Relaxed point defects in CuHg2BSe4 (I-4)

Each is one defect in a periodic cell, named by the atoms that it adds and removes. Nearby atoms may have rearranged, and its site needn't be the most stable one. Unless it was free, the lattice is the bulk crystal's, which may come from another functional.

As in place of one Se atom (AsB6Cu6Hg12Se23, charge -1), loosely relaxed in r2SCAN:
48
Lattice="2.8876 -8.6628 -5.3831 2.8876 8.6628 -5.3831 8.6628 -2.8876 5.3831" pbc="T T T"
Se 7.4 -1.079 -9.303
Hg 5.721 -2.869 -8.139
B 8.668 0.01 -8.029
Se 3.93 -1.263 -6.811
Se 9.723 -1.295 -6.803
Se 7.587 1.276 -6.81
Se 3.943 4.498 -6.835
Cu 2.935 -8.669 -5.355
Hg 5.846 -5.784 -5.411
Cu 2.896 -2.924 -5.388
Cu 8.692 -2.94 -5.362
Hg 11.531 0.019 -5.355
Cu 8.683 2.848 -5.369
Hg 5.809 -0.073 -5.326
Se 4.493 1.86 -3.998
Se 7.077 -7.624 -3.906
Se 4.493 -3.987 -3.95
Se 10.322 -3.953 -3.941
Se 7.092 -1.889 -3.925
Se 12.858 -1.828 -3.934
Se 10.293 1.848 -3.921
Se 7.088 3.937 -3.932
Hg 2.907 0.053 -2.768
Hg 2.881 -5.767 -2.731
Hg 8.695 -5.738 -2.735
B 5.786 -2.905 -2.698
B 11.549 -2.853 -2.669
B 5.781 2.888 -2.692
Hg 8.671 5.758 -2.669
Hg 8.493 0.15 -2.476
Se 10.485 -7.382 -1.454
Se 6.829 -4.199 -1.452
Se 4.711 -1.618 -1.475
Se 10.46 -1.539 -1.505
Se 4.714 4.211 -1.497
Se 1.082 1.61 -1.436
As 6.698 1.576 -1.381
Se 10.537 4.189 -1.427
Hg 8.536 2.83 -0.223
Hg 2.914 -2.92 -0.018
Hg 8.682 -2.876 -0.05
Cu 5.768 -0.05 0.021
Cu 11.501 0.007 0
Se 9.993 -4.69 1.436
Se 9.927 1.094 1.442
Se 7.39 -1.083 1.465
B 8.693 -5.738 2.687
B 8.69 0.013 2.711

As in place of one Se atom (AsB6Cu6Hg12Se23, charge +1, atomic moments summing to 1.6 μB), loosely relaxed in r2SCAN:
48
Lattice="2.8876 -8.6628 -5.3831 2.8876 8.6628 -5.3831 8.6628 -2.8876 5.3831" pbc="T T T"
Se 7.404 -1.084 -9.303
Hg 5.718 -2.845 -8.105
B 8.679 0.007 -8.049
Se 3.919 -1.27 -6.802
Se 9.727 -1.296 -6.802
Se 7.604 1.274 -6.821
Se 3.94 4.509 -6.829
Hg 5.814 -5.796 -5.398
Cu 8.674 -2.951 -5.372
Cu 2.901 -2.928 -5.367
Hg 5.816 -0.082 -5.367
Hg 11.562 -0.002 -5.363
Cu 8.686 2.857 -5.366
Cu 2.923 8.631 -5.359
Se 4.478 1.828 -4.016
Se 7.094 -7.605 -3.911
Se 4.492 -3.987 -3.936
Se 10.312 -3.937 -3.93
Se 7.099 -1.878 -3.915
Se 12.873 -1.827 -3.919
Se 10.287 1.836 -3.921
Se 7.095 3.918 -3.915
Hg 2.862 0.061 -2.765
Hg 2.878 -5.763 -2.702
Hg 8.704 -5.737 -2.696
B 5.79 -2.911 -2.7
B 11.558 -2.844 -2.673
B 5.748 2.879 -2.728
Hg 8.677 5.796 -2.651
Hg 8.557 0.108 -2.538
Se 4.709 -1.602 -1.503
Se 10.477 -1.539 -1.488
As 6.758 1.562 -1.452
Se 4.698 4.188 -1.491
Se 10.487 -7.375 -1.444
Se 6.842 -4.199 -1.437
Se 1.06 1.6 -1.438
Se 10.492 4.187 -1.429
Hg 8.51 2.834 -0.169
Hg 2.914 -2.911 -0.007
Hg 8.703 -2.88 -0.044
Cu 5.765 -0.043 -0.02
Cu 11.505 0.037 0.018
Se 9.979 -4.7 1.442
Se 7.4 -1.06 1.436
Se 9.932 1.109 1.457
B 8.674 -5.728 2.691
B 8.676 0.026 2.699

As in place of one Se atom (AsB6Cu6Hg12Se23, atomic moments summing to 0.8 μB), loosely relaxed in r2SCAN:
48
Lattice="2.8876 -8.6628 -5.3831 2.8876 8.6628 -5.3831 8.6628 -2.8876 5.3831" pbc="T T T"
Cu 5.816 -0.013 -10.724
Se 7.396 -1.091 -9.296
Hg 5.708 -2.854 -8.123
B 8.661 0.007 -8.031
Se 3.922 -1.267 -6.807
Se 9.725 -1.306 -6.808
Se 7.59 1.276 -6.808
Se 3.941 4.506 -6.828
Hg 5.841 -5.799 -5.407
Cu 8.681 -2.953 -5.366
Cu 2.901 -2.93 -5.375
Hg 11.543 -0.001 -5.365
Cu 8.687 2.845 -5.351
Hg 5.819 -0.083 -5.347
Se 4.485 1.839 -4.013
Se 7.079 -7.625 -3.894
Se 4.495 -3.99 -3.947
Se 10.323 -3.954 -3.945
Se 7.099 -1.887 -3.921
Se 12.868 -1.822 -3.915
Se 10.297 1.836 -3.921
Se 7.089 3.934 -3.928
Hg 2.883 0.054 -2.77
Hg 2.883 -5.759 -2.711
Hg 8.697 -5.73 -2.712
B 5.79 -2.903 -2.705
B 11.55 -2.85 -2.673
B 5.76 2.884 -2.725
Hg 8.686 5.775 -2.662
Hg 8.509 0.15 -2.489
Se 4.712 -1.6 -1.488
Se 10.459 -1.539 -1.502
Se 4.711 4.193 -1.492
Se 10.483 -7.376 -1.45
Se 6.822 -4.198 -1.443
Se 1.069 1.608 -1.435
As 6.709 1.58 -1.39
Se 10.527 4.191 -1.431
Hg 8.543 2.826 -0.219
Hg 8.688 -2.882 -0.058
Hg 2.922 -2.905 -0.031
Cu 5.761 -0.035 0.017
Cu 11.504 0.014 0.001
Se 9.987 -4.696 1.431
Se 7.401 -1.062 1.444
Se 9.939 1.101 1.446
B 8.69 -5.735 2.68
B 8.688 0.027 2.704

One interstitial H atom (B6Cu6HHg12Se24, charge +1), relaxed in r2SCAN:
49
Lattice="2.8876 -8.6628 -5.3831 2.8876 8.6628 -5.3831 8.6628 -2.8876 5.3831" pbc="T T T"
Se 7.339 -1.108 -9.278
Hg 5.695 -2.955 -8.066
B 8.66 -0.016 -8.067
Se 9.684 -1.355 -6.859
Se 3.911 -1.332 -6.815
Se 7.597 1.211 -6.774
Se 3.961 4.399 -6.842
Cu 8.678 2.831 -5.363
Hg 5.745 5.749 -5.369
Hg 5.892 -5.763 -5.335
Cu 8.648 -2.916 -5.348
Hg 5.698 -0.065 -5.324
H 13.389 -2.726 -4.602
Se 4.55 -3.915 -3.98
Se 10.294 1.75 -3.965
Se 7.073 3.911 -3.952
Se 7.075 -7.659 -3.928
Se 10.225 -3.991 -3.921
Se 7.092 -1.819 -3.904
Se 4.477 1.824 -3.93
Se 12.701 -1.697 -3.72
Hg 8.617 -5.793 -2.709
B 5.8 -2.872 -2.668
Hg 8.66 0.016 -2.697
B 11.585 2.813 -2.714
B 5.78 2.882 -2.678
B 11.458 -2.94 -2.614
Hg 2.895 -0.003 -2.65
Hg 3.173 -5.6 -2.453
Se 10.506 -7.383 -1.481
Se 10.499 4.109 -1.515
Se 4.722 4.199 -1.477
Se 6.812 -4.202 -1.439
Se 10.419 -1.654 -1.397
Se 4.706 -1.62 -1.431
Se 6.824 1.597 -1.44
Se 1.124 1.674 -1.438
Cu 0.427 -0.261 -0.371
Hg 8.625 -8.663 -0.203
Cu 11.539 -5.831 0.001
Cu 11.532 -0.056 -0.004
Cu 5.792 -0.035 -0.007
Hg 8.647 2.898 -0.013
Hg 8.638 -3.008 0.067
Se 7.386 -1.09 1.436
Se 9.934 1.034 1.4
Se 9.995 -4.775 1.47
Hg 5.764 -2.907 2.558
B 8.671 -0.011 2.677

One interstitial H atom (B6Cu6HHg12Se24, charge -1), loosely relaxed in r2SCAN:
49
Lattice="2.8876 -8.6628 -5.3831 2.8876 8.6628 -5.3831 8.6628 -2.8876 5.3831" pbc="T T T"
Se 7.344 -1.042 -9.341
Hg 5.776 2.892 -8.058
Hg 5.819 -2.826 -8.035
B 8.656 -0.02 -8.042
Se 9.692 -1.386 -6.9
Se 3.881 -1.35 -6.863
Se 7.568 1.239 -6.812
Se 3.879 4.421 -6.806
Se 7.548 -4.42 -6.727
Hg 11.523 -0.167 -5.479
Hg 5.754 -5.919 -5.44
Hg 5.615 0.028 -5.37
Cu 8.664 2.809 -5.359
Cu 8.562 -2.829 -5.274
Se 4.505 -3.99 -3.964
Se 10.291 -3.975 -4.027
Se 10.283 1.741 -3.986
Se 7.009 3.955 -4.017
Se 7.071 -7.63 -3.895
Se 12.84 -1.865 -3.915
Se 7.008 -1.769 -3.882
Se 4.414 1.765 -3.909
Hg 2.762 0.041 -3.06
Hg 8.681 -5.706 -2.76
B 5.749 -2.883 -2.665
B 11.509 -2.926 -2.717
Hg 8.539 0.13 -2.747
B 11.496 2.838 -2.661
B 6.509 3.579 -2.043
Se 10.409 -1.608 -1.572
Se 10.444 -7.41 -1.475
Se 6.79 -4.221 -1.462
Se 4.663 -1.578 -1.513
Se 10.38 4.124 -1.532
Se 0.988 1.509 -1.428
H 7.246 4.275 -1.432
Se 6.842 1.659 -1.336
Hg 8.707 -2.979 -0.123
Hg 2.809 -2.802 -0.135
Cu 11.529 -5.87 -0.001
Cu 11.534 -0.203 -0.023
Cu 5.71 -0.075 0.016
Cu 11.422 5.664 -0.035
Hg 8.817 2.67 0.124
Se 7.465 -1.049 1.347
Se 9.909 -4.808 1.432
Se 10.082 0.95 1.583
Hg 5.777 -2.858 2.191
B 8.676 -0.031 2.75

One interstitial Li atom (B12Cu12Hg24LiSe48, charge +1), relaxed in r2SCAN:
97
Lattice="8.6628 8.6628 5.3831 8.6628 -8.6628 -5.3831 -5.7752 5.7752 -10.7662" pbc="T T T"
Cu 2.897 -2.862 -16.132
Hg 2.862 0.02 -13.477
Se 6.799 1.543 -12.251
Se 4.718 -1.58 -12.239
Se 1.05 1.598 -12.197
Hg 8.666 2.89 -11.066
Hg 2.878 2.901 -10.77
Cu 5.761 5.732 -10.755
Cu 0.005 5.769 -10.768
Cu 5.769 -0.019 -10.748
Hg 3.066 -2.809 -10.586
Se 1.573 -1.06 -9.298
Se 7.379 -1.065 -9.319
Se 4.148 1.04 -9.333
Se 9.938 1.093 -9.309
Se -4.146 4.733 -9.342
Se 1.599 4.724 -9.305
Se 7.39 4.68 -9.302
Se -1.593 6.828 -9.33
Se 4.182 6.818 -9.311
Se 9.947 6.835 -9.316
Li 8.661 2.88 -8.159
B 2.869 0 -8.066
B 8.655 -0.021 -8.062
Hg 0.004 2.891 -8.067
B -2.875 5.779 -8.075
B 2.884 5.783 -8.061
B 8.674 5.79 -8.055
Hg 0.024 8.634 -8.129
Hg 5.767 8.67 -8.089
Hg 5.823 -2.901 -8.048
Hg 5.643 2.855 -8.011
Hg 11.684 2.922 -8.012
Se 3.937 -1.317 -6.852
Se 7.608 -4.511 -6.807
Se 9.731 -1.308 -6.84
Se 7.542 1.195 -6.755
Se 1.825 1.285 -6.82
Se -1.828 4.491 -6.827
Se 3.932 4.518 -6.78
Se 9.786 4.565 -6.752
Se 1.834 7.079 -6.816
Se 7.598 7.073 -6.834
Se 3.95 10.266 -6.84
Cu 8.663 -2.886 -5.396
Hg 11.522 -0.028 -5.356
Cu -2.864 2.884 -5.392
Cu 2.86 2.895 -5.386
Cu 8.664 2.879 -5.399
Hg 0.008 5.774 -5.391
Cu 2.897 8.694 -5.383
Cu 8.654 8.659 -5.381
Hg 5.79 11.533 -5.401
Hg 5.801 5.802 -5.346
Hg 5.594 -0.086 -5.198
Se 4.487 -3.942 -3.931
Se 10.253 -3.944 -3.949
Se 7.083 -1.844 -3.92
Se 12.842 -1.843 -3.928
Se -1.272 1.83 -3.943
Se 10.257 1.83 -3.931
Se 4.437 1.866 -3.891
Se 1.282 3.947 -3.928
Se 7.071 3.934 -3.935
Se 12.881 3.9 -3.89
Se 4.479 7.618 -3.929
Se 7.066 9.722 -3.924
B 5.775 -2.895 -2.683
B 11.533 -2.894 -2.7
Hg 8.663 0.016 -2.677
Hg 14.409 0.042 -2.739
B 0.002 2.884 -2.686
B 5.778 2.896 -2.681
B 11.541 2.868 -2.673
Hg 8.66 5.746 -2.666
Hg 2.905 5.758 -2.695
B 5.779 8.656 -2.687
Hg 2.858 -0.008 -2.644
Se 10.486 -1.605 -1.455
Se 4.72 -1.596 -1.449
Se 1.062 1.609 -1.429
Se 6.826 1.598 -1.44
Se 12.59 1.575 -1.422
Se 4.728 4.184 -1.435
Se 10.492 4.161 -1.434
Se 6.839 7.365 -1.448
Se 4.733 9.917 -1.402
Hg 2.898 2.901 0
Hg 8.665 2.866 0.006
Hg 14.414 2.878 0.004
Cu 5.785 5.782 0.002
Cu 11.557 5.758 -0.005
Hg 8.668 8.644 0.001
Se 7.382 4.721 1.441
Se 9.97 6.825 1.434
B 8.68 5.779 2.675
Se 7.644 7.124 3.886

One interstitial Zn atom (B6Cu6Hg12Se24Zn, charge +2), relaxed in r2SCAN:
49
Lattice="2.8876 -8.6628 -5.3831 2.8876 8.6628 -5.3831 8.6628 -2.8876 5.3831" pbc="T T T"
Cu 5.747 -0.013 -10.705
Se 7.4 -1.044 -9.343
B 8.663 -0.012 -8.039
Hg 6.103 -2.793 -7.89
Se 7.589 1.318 -6.886
Se 9.694 -1.347 -6.832
Se 4.019 -1.189 -6.761
Se 3.943 4.496 -6.839
Cu 8.645 -2.98 -5.398
Cu 8.602 2.885 -5.39
Cu 2.891 2.964 -5.364
Hg 5.633 -5.901 -5.326
Hg 11.302 -0.111 -5.176
Hg 5.999 0.131 -5.178
Se 4.496 -3.932 -3.981
Se 7.072 -7.675 -3.946
Se 10.339 -3.982 -3.891
Se 7.115 -1.883 -3.923
Se 12.863 -1.791 -3.904
Se 4.435 1.835 -3.934
Se 10.207 1.88 -3.921
Se 7.027 3.93 -3.905
Zn 11.536 -5.802 -2.771
Hg 2.863 -0.053 -2.762
Hg 2.879 -5.684 -2.73
Hg 8.345 -5.709 -2.744
B 5.759 -2.87 -2.685
Hg 8.669 -0.013 -2.719
B 5.737 2.873 -2.674
B 11.577 -2.791 -2.632
Se 4.682 -1.591 -1.485
Se 1.043 1.482 -1.47
Se 6.743 1.509 -1.458
Se 10.535 4.215 -1.473
Se 10.381 -7.53 -1.445
Se 6.772 -4.119 -1.382
Se 10.492 -1.537 -1.417
Se 4.679 4.045 -1.343
Hg 8.725 2.76 -0.432
Cu 11.538 -5.853 -0.118
Hg 2.9 -2.914 -0.023
Hg 8.745 -2.932 -0.017
Cu 5.77 -0.108 0.038
Se 9.976 -4.786 1.398
Se 7.384 -1.158 1.417
Se 9.922 1.064 1.546
Hg 5.743 -2.894 2.614
B 8.683 -5.769 2.69
B 8.633 -0.122 2.717

One interstitial Zn atom (B6Cu6Hg12Se24Zn), loosely relaxed in r2SCAN:
49
Lattice="2.8876 -8.6628 -5.3831 2.8876 8.6628 -5.3831 8.6628 -2.8876 5.3831" pbc="T T T"
Se 7.245 -1.225 -9.237
Hg 5.617 -2.934 -8.123
B 8.588 -0.153 -8.057
Se 3.912 -1.234 -6.855
Se 7.664 1.247 -6.859
Se 4.004 4.484 -6.867
Se 9.696 -1.367 -6.833
Hg 5.791 0.039 -5.47
Hg 11.516 -0.052 -5.377
Cu 2.978 2.869 -5.421
Cu 8.683 2.855 -5.39
Cu 2.885 8.596 -5.358
Hg 5.867 -5.717 -5.318
Cu 8.552 -2.918 -5.318
Hg 5.76 5.721 -5.321
Se 10.704 -3.562 -4.31
Se 6.83 -7.931 -4.126
Se 4.519 -3.832 -3.999
Se 10.323 1.864 -3.975
Se 7.058 -1.75 -3.89
Se 13.056 -1.651 -3.88
Se 4.519 1.803 -3.936
Se 7.092 3.898 -3.93
Zn 9.074 -7.274 -3.361
Hg 8.397 -4.908 -3.376
Hg 3.066 -5.666 -2.78
Hg 8.743 0.072 -2.759
B 5.734 -2.787 -2.657
B 11.708 -2.737 -2.734
B 5.79 2.864 -2.679
Hg 2.92 0.016 -2.627
Hg 8.679 5.625 -2.544
Se 10.558 -7.502 -1.469
Se 10.529 -1.551 -1.511
Se 6.883 1.577 -1.453
Se 4.712 4.171 -1.501
Se 6.708 -4.06 -1.396
Se 4.664 -1.565 -1.421
Se 1.149 1.519 -1.362
Se 10.495 4.066 -1.373
Cu 11.471 -5.753 -0.061
Hg 8.745 -2.967 -0.138
Cu 5.938 -0.094 0.001
Hg 8.599 2.749 0.233
Se 9.973 -4.685 1.46
Se 7.431 -1.199 1.522
Se 10.002 0.901 1.465
B 8.709 -5.756 2.715
B 8.758 -0.15 2.77

One interstitial Zn atom (B6Cu6Hg12Se24Zn, charge +1, atomic moments summing to 0.7 μB), loosely relaxed in r2SCAN:
49
Lattice="2.8876 -8.6628 -5.3831 2.8876 8.6628 -5.3831 8.6628 -2.8876 5.3831" pbc="T T T"
Se 7.328 -0.944 -9.302
Hg 5.813 -2.789 -8.085
Hg 5.78 2.906 -8.013
Se 9.668 -1.169 -6.858
Se 3.937 -1.253 -6.832
Se 7.554 1.36 -6.772
Se 4.007 4.44 -6.768
Hg 5.724 -5.622 -5.484
Cu 2.918 -2.874 -5.374
Cu 8.691 -2.867 -5.404
Hg 5.724 0.01 -5.344
Cu 2.881 2.874 -5.344
Cu 8.724 2.913 -5.284
Se 6.718 3.762 -4.191
Se 10.274 -3.881 -3.954
Se 7.002 -7.496 -3.917
Se 4.477 -3.917 -3.894
Se 7.07 -1.826 -3.949
Se 12.823 -1.775 -3.91
Se 10.268 1.792 -3.859
Se 4.351 1.733 -3.85
Hg 8.87 4.853 -3.1
Hg 8.704 -5.687 -2.735
B 5.79 -2.865 -2.668
B 11.55 -2.836 -2.662
Hg 2.756 -0.012 -2.691
Hg 8.625 -0.048 -2.665
B 5.672 2.84 -2.684
B 5.693 -8.53 -2.644
B 11.609 2.805 -2.61
Se 10.487 -7.294 -1.475
Se 6.828 -4.188 -1.452
Se 6.806 1.623 -1.466
Se 4.731 4.218 -1.472
Se 4.737 -1.564 -1.442
Se 10.469 -1.591 -1.411
Se 1.021 1.68 -1.436
Se 10.622 4.068 -1.328
Cu 11.504 -11.461 0.005
Hg 8.709 -8.622 0.006
Hg 8.718 -3.042 -0.03
Hg 2.833 -2.688 -0.026
Cu 5.705 0.079 0.038
Hg 8.598 2.879 0.044
Se 7.621 -0.87 1.276
Se 9.97 -4.786 1.498
Se 10.049 1.181 1.488
Zn 5.418 -1.333 2.091
B 8.737 0.145 2.703

One interstitial F atom (B6Cu6FHg12Se24, charge -1), relaxed in r2SCAN:
49
Lattice="2.8876 -8.6628 -5.3831 2.8876 8.6628 -5.3831 8.6628 -2.8876 5.3831" pbc="T T T"
Se 7.278 -1.136 -9.283
Hg 5.754 -3.015 -8.135
B 8.561 -0.049 -8.036
Se 3.954 -1.289 -6.852
Se 9.65 -1.357 -6.821
Se 7.542 1.251 -6.793
Se 3.954 4.506 -6.841
Cu 8.7 -2.996 -5.354
Cu 2.94 -2.883 -5.367
Cu 14.424 -2.898 -5.375
Hg 11.482 -0.068 -5.426
Hg 5.73 -0.05 -5.355
Cu 8.629 2.866 -5.394
Hg 5.867 -5.881 -5.298
Se 7.084 -1.888 -3.973
Se 4.447 1.847 -3.998
Se 10.308 1.872 -3.993
Se 7.011 3.983 -4.038
Se 4.535 -3.944 -3.927
Se 10.318 -3.912 -3.879
Se 12.873 -1.783 -3.918
Se 6.984 -7.69 -3.792
Hg 8.723 -0.022 -2.825
B 5.781 2.884 -2.775
Hg 2.923 -5.745 -2.74
B 5.824 -2.882 -2.677
B 11.585 -2.839 -2.678
Hg 2.937 0.002 -2.688
Hg 8.615 5.724 -2.732
Hg 8.734 -5.739 -2.433
Se 6.89 1.551 -1.693
Se 10.499 -1.552 -1.46
Se 10.494 4.177 -1.464
Se 6.857 -4.177 -1.414
Se 4.84 -1.521 -1.416
Se 1.105 1.579 -1.421
Se 4.743 4.102 -1.448
Se 10.542 -7.436 -1.326
Hg 2.901 -2.755 -0.124
Hg 8.562 2.926 -0.096
Hg 8.718 -2.85 0.043
Cu 11.508 0.054 0.007
Cu 5.891 0.172 0.1
F 6.727 1.814 1.128
Se 9.887 1.058 1.443
Se 10.008 -4.712 1.464
Se 7.378 -1.113 1.511
B 8.688 -5.754 2.694
B 8.68 -0.024 2.747

One interstitial F atom (B6Cu6FHg12Se24, charge +1), loosely relaxed in r2SCAN:
49
Lattice="2.8876 -8.6628 -5.3831 2.8876 8.6628 -5.3831 8.6628 -2.8876 5.3831" pbc="T T T"
Se 7.28 -0.966 -9.328
B 8.606 0.062 -8.065
Hg 5.944 -2.679 -7.761
Se 7.545 1.364 -6.893
Se 3.747 4.52 -6.888
Se 9.661 -1.243 -6.842
Se 3.958 -1.242 -6.749
Hg 5.881 -5.849 -5.441
Hg 11.489 0.04 -5.393
Cu 8.719 -2.858 -5.35
Hg 5.868 0.056 -5.339
Se 6.858 4.159 -4.304
Se 4.535 -3.983 -4.035
Se 10.351 -3.943 -3.976
Se 10.087 1.835 -3.972
Se 4.507 1.878 -3.994
Se 7.083 -7.681 -3.927
Se 7.105 -1.812 -3.925
Se 12.82 -1.782 -3.942
Hg 8.729 -5.785 -2.894
B 5.817 3.088 -2.878
Hg 2.808 -5.651 -2.79
Hg 2.831 0.16 -2.783
B 5.774 -2.902 -2.74
B 11.601 -2.866 -2.667
B 11.385 2.926 -2.741
Hg 8.69 -0.041 -2.612
F 6.777 2.331 -2.226
Se 6.803 -4.243 -1.558
Se 4.645 -1.606 -1.589
Se 10.273 4.294 -1.633
Se 10.473 -7.345 -1.457
Se 10.537 -1.613 -1.439
Se 1.015 1.594 -1.391
Se 4.81 4.2 -1.422
Se 7.335 0.69 -0.365
Hg 8.815 -3.226 -0.319
Hg 2.587 -2.629 -0.268
Cu 11.382 5.73 -0.064
Cu 11.531 -5.808 0.016
Cu 5.679 -5.711 -0.029
Cu 11.505 0.005 0.027
Hg 9.051 2.912 0.24
Cu 5.523 -0.693 0.408
Se 7.781 -0.974 1.288
Se 9.931 -4.741 1.481
Se 10.25 1.148 1.734
Hg 5.503 -2.751 2.37
B 8.812 0.142 2.784

One interstitial F atom (B6Cu6FHg12Se24, atomic moments summing to 0.7 μB), loosely relaxed in r2SCAN:
49
Lattice="2.8876 -8.6628 -5.3831 2.8876 8.6628 -5.3831 8.6628 -2.8876 5.3831" pbc="T T T"
Se 7.285 -0.966 -9.337
B 8.601 0.058 -8.056
Hg 5.927 -2.666 -7.791
Se 7.543 1.363 -6.888
Se 3.752 4.518 -6.876
Se 9.641 -1.242 -6.849
Se 3.944 -1.235 -6.747
Hg 5.894 -5.846 -5.442
Cu 8.73 -2.868 -5.359
Hg 11.473 0.016 -5.415
Cu 2.878 -2.914 -5.341
Hg 5.87 0.048 -5.323
Se 6.838 4.138 -4.315
Se 4.553 -3.983 -4.025
Se 10.353 -3.951 -3.977
Se 10.102 1.838 -3.983
Se 4.507 1.881 -4.005
Se 7.073 -7.681 -3.918
Se 7.11 -1.828 -3.93
Se 12.808 -1.786 -3.945
B 5.805 3.09 -2.897
Hg 8.728 -5.781 -2.843
Hg 2.813 0.164 -2.816
Hg 2.81 -5.65 -2.736
B 5.782 -2.902 -2.737
B 11.591 -2.866 -2.676
B 11.387 2.909 -2.726
Hg 8.67 -0.004 -2.639
F 6.747 2.322 -2.234
Se 4.656 -1.597 -1.605
Se 10.284 4.254 -1.618
Se 6.811 -4.231 -1.544
Se 10.516 -1.616 -1.453
Se 10.488 -7.341 -1.436
Se 1.008 1.601 -1.362
Se 4.805 4.209 -1.438
Se 7.347 0.702 -0.371
Hg 8.795 -3.189 -0.268
Hg 2.618 -2.629 -0.268
Cu 11.368 5.716 -0.064
Cu 5.68 -5.709 -0.032
Cu 11.503 -0.011 0.013
Hg 9.044 2.879 0.222
Cu 5.497 -0.677 0.39
Se 7.793 -0.931 1.311
Se 9.909 -4.755 1.484
Se 10.269 1.138 1.747
Hg 5.585 -2.732 2.285
B 8.837 0.145 2.81

One interstitial P atom (B6Cu6Hg12PSe24, charge -3), loosely relaxed in r2SCAN:
49
Lattice="2.8876 -8.6628 -5.3831 2.8876 8.6628 -5.3831 8.6628 -2.8876 5.3831" pbc="T T T"
Cu 5.697 -0.286 -10.359
Se 7.459 -1.139 -9.031
Hg 5.439 -3.326 -8.11
B 8.752 -0.011 -7.96
Se 4.396 4.402 -7.232
Se 4.062 -1.222 -6.944
Se 9.742 -1.337 -6.776
Se 7.709 1.254 -6.728
Cu 3.268 -2.997 -5.631
Hg 5.813 -5.926 -5.423
Cu 8.571 -2.838 -5.329
Hg 11.399 0.006 -5.312
Hg 5.647 0.142 -5.29
Se 4.67 -3.945 -3.993
Se 12.695 -1.885 -3.96
Se 4.3 2.062 -4.027
Se 6.95 3.873 -3.957
Se 7.038 -1.681 -3.892
Se 10.3 1.894 -3.907
Se 7.141 -7.617 -3.82
Se 10.039 -3.892 -3.694
Hg 2.773 0.01 -3.031
Hg 3.16 -6.068 -2.896
B 5.795 -2.815 -2.676
B 5.662 2.875 -2.702
B 11.48 -2.843 -2.623
Hg 8.753 -5.903 -2.516
Hg 8.706 0.083 -2.523
Hg 8.665 5.286 -2.183
Se 4.645 -1.525 -1.533
Se 6.843 -4.071 -1.419
Se 6.648 1.582 -1.407
Se 4.666 4.19 -1.432
Se 10.55 -7.551 -1.281
Se 10.645 -1.46 -1.32
Se 1.03 1.401 -1.281
Hg 8.359 3.225 -0.238
Hg 8.619 -2.599 -0.066
Cu 11.486 1.02 -0.12
Cu 5.82 -5.685 0.032
P 10.791 3.237 -0.029
Hg 2.884 -2.782 0.052
Cu 5.761 -0.181 0.135
Se 10.126 -4.8 0.891
Se 9.5 0.776 1.423
Se 7.171 -1.337 1.723
B 9.14 -5.88 2.302
B 8.563 -0.261 2.858
Se 8.503 -4.391 3.438

One interstitial P atom (B6Cu6Hg12PSe24, charge -1), relaxed in r2SCAN:
49
Lattice="2.8876 -8.6628 -5.3831 2.8876 8.6628 -5.3831 8.6628 -2.8876 5.3831" pbc="T T T"
Se 7.371 -1.052 -9.34
B 8.674 -0.024 -8.069
Hg 5.566 2.854 -8.141
Hg 5.793 -2.817 -7.953
Se 9.779 -1.305 -6.86
Se 7.681 1.384 -6.933
Se 3.895 4.602 -6.907
Se 7.577 -4.387 -6.709
Se 4.103 -1.238 -6.687
Hg 5.736 -5.773 -5.293
Cu 8.797 -2.816 -5.275
Hg 5.922 0.402 -5.217
Hg 11.404 -0.106 -5.064
Cu 8.286 2.099 -4.735
Se 6.606 -2.065 -4.325
Se 7.077 -7.621 -3.938
Se 4.277 -4.038 -3.894
Se 12.86 -1.966 -3.936
Se 4.394 2.068 -3.895
Se 7.028 4.011 -3.898
Se 10.198 -3.917 -3.665
Hg 8.698 -1.269 -2.995
B 5.623 -2.913 -2.736
Hg 2.948 0.175 -2.722
B 5.723 3.046 -2.585
B 11.652 -2.954 -2.539
Se 8.461 1.242 -2.528
Hg 8.497 -5.863 -2.365
Se 6.654 -4.121 -1.455
Se 4.694 -1.547 -1.492
Se 10.42 4.099 -1.459
Se 10.441 -7.427 -1.377
Se 1.039 1.675 -1.444
P 6.586 1.766 -1.394
Se 10.68 -1.676 -1.282
Cu 11.529 -5.744 -0.055
Cu 5.803 0.13 -0.137
Hg 2.893 -2.875 -0.04
Hg 8.521 -2.886 -0.029
Cu 11.438 0.211 -0.017
Hg 8.159 2.792 0.202
Se 7.813 -6.368 0.897
Se 7.369 -0.954 1.408
Se 10.1 -4.477 1.452
Se 9.908 1.222 1.479
B 8.749 -5.586 2.582
Hg 5.918 -2.885 2.682
B 8.673 0.099 2.706
Cu 8.675 -2.957 5.263

One interstitial P atom (B6Cu6Hg12PSe24, charge +1), loosely relaxed in r2SCAN:
49
Lattice="2.8876 -8.6628 -5.3831 2.8876 8.6628 -5.3831 8.6628 -2.8876 5.3831" pbc="T T T"
Hg 5.741 -2.994 -8.144
B 8.57 -0.134 -8.052
Hg 5.757 2.871 -8.076
Se 3.996 4.531 -6.894
Se 9.696 -1.392 -6.819
Se 4.056 -1.295 -6.82
Se 7.532 1.188 -6.849
Cu 3 2.846 -5.494
Cu 2.977 -2.876 -5.401
Hg 11.511 -0.131 -5.372
Cu 8.643 2.736 -5.438
Hg 5.852 -5.701 -5.33
Cu 8.797 -3.122 -5.288
Hg 5.826 -0.081 -5.242
Se 6.848 -7.76 -3.978
Se 10.553 -4.114 -3.992
Se 12.95 -1.885 -3.999
Se 4.529 1.819 -3.994
Se 10.324 1.803 -4.015
Se 7.042 3.9 -3.99
Se 4.479 -3.939 -3.885
Se 7.109 -1.976 -3.916
Se 4.426 7.434 -3.912
P 9.641 -6.275 -3.225
Hg 8.663 -0.049 -2.879
Hg 2.813 0.058 -2.775
B 11.693 -2.934 -2.7
B 5.795 2.861 -2.7
B 5.622 -2.724 -2.64
Hg 7.674 -5.656 -2.027
Se 10.589 -1.579 -1.599
Se 10.566 4.231 -1.621
Se 10.684 -7.393 -1.51
Se 4.656 -1.31 -1.523
Se 6.87 1.513 -1.538
Se 4.766 4.128 -1.459
Se 1.143 1.59 -1.395
Se 6.404 -3.726 -1.009
Hg 8.925 2.677 -0.398
Hg 8.825 -2.83 -0.17
Hg 2.998 -2.8 -0.13
Cu 0.086 -0.114 -0.044
Cu 6.218 0.763 0.67
Se 9.974 -4.706 1.311
Se 10.068 0.97 1.379
Se 7.495 -1.073 1.45
Hg 5.72 -2.872 2.5
B 8.742 -5.75 2.6
B 8.828 -0.088 2.675
